Relaxed surfaces of NbSnFe (P-62m)

Miller indices refer to the conventional cell with roughly a = 7.2 Å, c = 3.4 Å. A slab's termination, or an adsorbate's site, needn't be the most stable one. Unless it was free, the lattice is the bulk crystal's, which may come from another functional.

A (11-21) slab (15 Fe, 15 Nb and 15 Sn atoms, net moment 8.8 μB), relaxed in r2SCAN with the first 13 atoms held:
45
Lattice="7.9401 0 0 -1.8385 7.7244 0 0 0 25.8281" pbc="T T F"
Sn 2.316 2.956 10.934
Fe 0.711 0.899 11.073
Fe 6.102 4.374 12.3
Fe 2.842 6.949 12.3
Nb 4.627 2.023 12.578
Nb 0.871 4.964 12.597
Sn 2.34 0.154 12.974
Sn -0.392 2.287 12.992
Nb 5.577 7.034 12.953
Sn 3.737 4.755 13.39
Fe 2.132 2.698 13.528
Fe 6.102 1.023 14.755
Fe -0.417 6.173 14.755
Sn 2.901 6.367 7.629
Sn 5.736 4.318 7.663
Fe 3.429 0.93 7.755
Fe 0.394 3.779 7.78
Nb 5.791 1.461 7.977
Nb 0.075 6.263 7.999
Sn 0.83 1.235 8.078
Nb 2.98 3.428 8.223
Fe 5.342 6.772 8.528
Fe 4.794 2.691 9.931
Fe 1.498 5.248 9.87
Nb 3.238 0.222 10.1
Nb -0.53 3.181 10.125
Nb 4.159 5.267 10.335
Sn 6.155 0.461 10.561
Sn -0.957 6.09 10.561
Nb 6.06 3.816 15.079
Nb 2.286 6.758 15.096
Nb 0.909 1.144 15.394
Sn 3.757 2.028 15.439
Sn 1.098 4.106 15.477
Sn 5.18 6.569 15.748
Fe 3.644 4.625 16.427
Fe 2.688 0.147 17.009
Fe -0.519 2.609 16.991
Nb 5.53 0.739 17.341
Nb -0.575 5.579 17.341
Nb 2.289 2.828 17.758
Sn 5.29 3.492 18.285
Sn 2.153 5.944 18.283
Fe 4.786 6.072 18.257
Sn 0.427 0.529 18.433

A (30-32) slab (27 Fe, 27 Nb and 27 Sn atoms, net moment 15.7 μB), relaxed in r2SCAN with the first 27 atoms held:
81
Lattice="7.1946 0 0 0 16.0261 0 0 0 25.66" pbc="T T F"
Nb 2.206 11.974 11.34
Sn 1.014 14.685 11.308
Fe 0 1.056 11.529
Nb 2.755 1.069 11.519
Fe 3.597 3.727 11.529
Sn 1.596 9.057 11.539
Fe 3.597 14.411 11.529
Sn 0.987 3.466 11.74
Nb 2.234 6.152 11.728
Nb 5.803 5.017 12.646
Sn 4.611 7.728 12.614
Sn 5.193 2.1 12.845
Fe 0 7.454 12.835
Fe 3.597 10.125 12.835
Nb 6.352 10.138 12.825
Fe 0 12.796 12.835
Sn 4.585 12.535 13.046
Nb 5.831 15.221 13.034
Sn 1.014 0.771 13.92
Nb 2.206 14.086 13.952
Fe 3.597 0.497 14.141
Fe 0 3.168 14.141
Nb 2.755 3.181 14.131
Fe 3.597 5.839 14.141
Sn 1.596 11.169 14.15
Nb 2.234 8.264 14.34
Sn 0.987 5.578 14.352
Sn 4.436 3.737 7.249
Sn 4.874 8.68 7.442
Sn 4.989 14.234 7.377
Nb 5.529 1.126 7.772
Fe 3.714 6.322 7.824
Nb 6.312 5.982 7.927
Fe 7.042 3.628 7.969
Nb 5.56 11.497 7.991
Fe 0.067 9.524 8.35
Sn 1.083 12.46 8.374
Sn 1.468 7.216 8.63
Fe 0.025 14.884 8.747
Sn 1.053 1.384 8.774
Nb 2.516 9.995 8.845
Nb 2.151 4.216 9.125
Nb 2.744 14.983 9.072
Fe 3.59 1.889 9.158
Fe 3.602 12.598 9.191
Fe 3.644 7.927 9.888
Nb 5.843 2.896 10.038
Sn 4.619 5.559 10.117
Fe 0.062 5.485 10.29
Nb 6.311 8.003 10.256
Nb 5.94 13.149 10.32
Sn 5.21 16.006 10.27
Fe 0.05 10.901 10.384
Sn 4.682 10.437 10.489
Fe 0.062 9.284 15.234
Sn 4.71 9.817 15.191
Sn 5.192 4.204 15.413
Nb 5.876 7.057 15.369
Nb 6.302 12.276 15.38
Fe 0.043 14.802 15.399
Nb 5.863 1.293 15.633
Sn 4.579 14.713 15.556
Fe 3.647 12.349 15.777
Fe 3.597 2.286 16.499
Fe 3.598 7.67 16.503
Nb 2.728 5.275 16.57
Nb 2.103 15.982 16.578
Nb 2.521 10.261 16.838
Sn 1.057 2.829 16.857
Fe 7.181 5.342 16.948
Sn 1.446 13.017 17.021
Fe 0.053 10.688 17.241
Sn 1.086 7.772 17.285
Fe 7.013 0.607 17.742
Nb 5.571 8.719 17.695
Nb 6.271 14.226 17.708
Nb 5.525 3.06 17.906
Fe 3.682 13.893 17.874
Sn 4.889 11.535 18.221
Sn 4.958 5.985 18.316
Sn 4.406 0.45 18.426

A (10-11) slab (12 Fe, 12 Nb and 12 Sn atoms, net moment 5.8 μB), relaxed in r2SCAN with the first 14 atoms held:
36
Lattice="7.1946 0 0 3.5973 7.0785 0 0 0 26.2572" pbc="T T F"
Sn 1.014 0.075 11.158
Fe 7.195 6.844 11.325
Nb 2.755 2.405 11.81
Fe 7.195 2.391 11.818
Fe 3.597 5.016 12.311
Sn 8.182 4.72 12.47
Nb 5.831 0.284 12.954
Sn 5.193 3.175 13.304
Nb 5.803 6.078 13.646
Sn 1.014 1.669 14.115
Fe 3.597 1.36 14.282
Nb 2.755 3.999 14.767
Fe 7.195 3.985 14.775
Fe 3.597 6.61 15.267
Sn 5.048 0.298 7.399
Sn 4.574 5.625 7.948
Nb 5.61 3.053 8.105
Fe 7.167 5.503 8.656
Fe 7.215 0.776 8.789
Nb 2.744 0.809 9.06
Sn 8.278 3.184 9.183
Fe 3.644 3.569 9.62
Nb 9.482 5.786 9.923
Sn 5.226 1.551 10.408
Nb 5.837 4.482 10.682
Sn 8.169 6.317 15.404
Nb 5.876 1.895 15.903
Sn 5.201 4.83 16.233
Nb 2.246 0.585 16.592
Fe 3.661 2.794 16.975
Sn 8.325 3.183 17.373
Nb 9.952 5.624 17.503
Fe 7.182 5.531 17.761
Fe 7.082 0.876 17.869
Nb 5.664 3.18 18.407
Sn 4.475 0.686 18.65

A (20-21) slab (15 Fe, 15 Nb and 15 Sn atoms, net moment 9 μB), relaxed in r2SCAN with the first 16 atoms held:
45
Lattice="7.1946 0 0 3.5973 9.1627 0 0 0 25.5887" pbc="T T F"
Nb 2.755 3.705 10.793
Fe 7.195 3.694 10.805
Sn 1.014 1.29 10.928
Fe 3.597 1.051 11.186
Nb 5.803 7.774 11.346
Sn 5.193 4.915 11.958
Nb 5.831 2.067 12.56
Fe 3.597 8.801 12.709
Sn 8.182 8.572 12.955
Nb 2.755 6.168 13.077
Fe 7.195 6.157 13.089
Sn 8.209 3.753 13.212
Fe 3.597 3.513 13.47
Nb 2.206 1.074 13.63
Sn 5.193 7.378 14.243
Nb 5.831 4.53 14.844
Sn 4.975 0.098 7.257
Sn 8.218 3.753 8.116
Nb 9.476 6.582 8.263
Sn 4.782 7.917 8.288
Fe 7.244 1.148 8.364
Fe 3.61 4.368 8.527
Nb 2.75 1.222 8.733
Nb 5.886 5.382 9.184
Fe 7.256 8.009 9.197
Sn 5.234 2.496 9.49
Nb 9.491 8.831 10.231
Fe 3.65 6.453 10.427
Sn 8.217 6.108 10.733
Fe 7.241 2.064 14.978
Sn 4.585 1.883 15.191
Nb 9.937 8.659 15.34
Sn 8.227 6.222 15.436
Fe 7.221 8.658 15.454
Fe 3.664 5.87 15.804
Nb 2.25 3.462 15.955
Sn 1.63 0.648 16.731
Fe 7.26 4.305 17.022
Nb 5.856 6.88 17.009
Nb 6.332 1.826 17.357
Fe 3.594 7.948 17.614
Fe 3.715 1.895 17.74
Sn 4.742 4.317 17.915
Nb 2.326 5.791 17.872
Sn 8.237 8.519 18.089
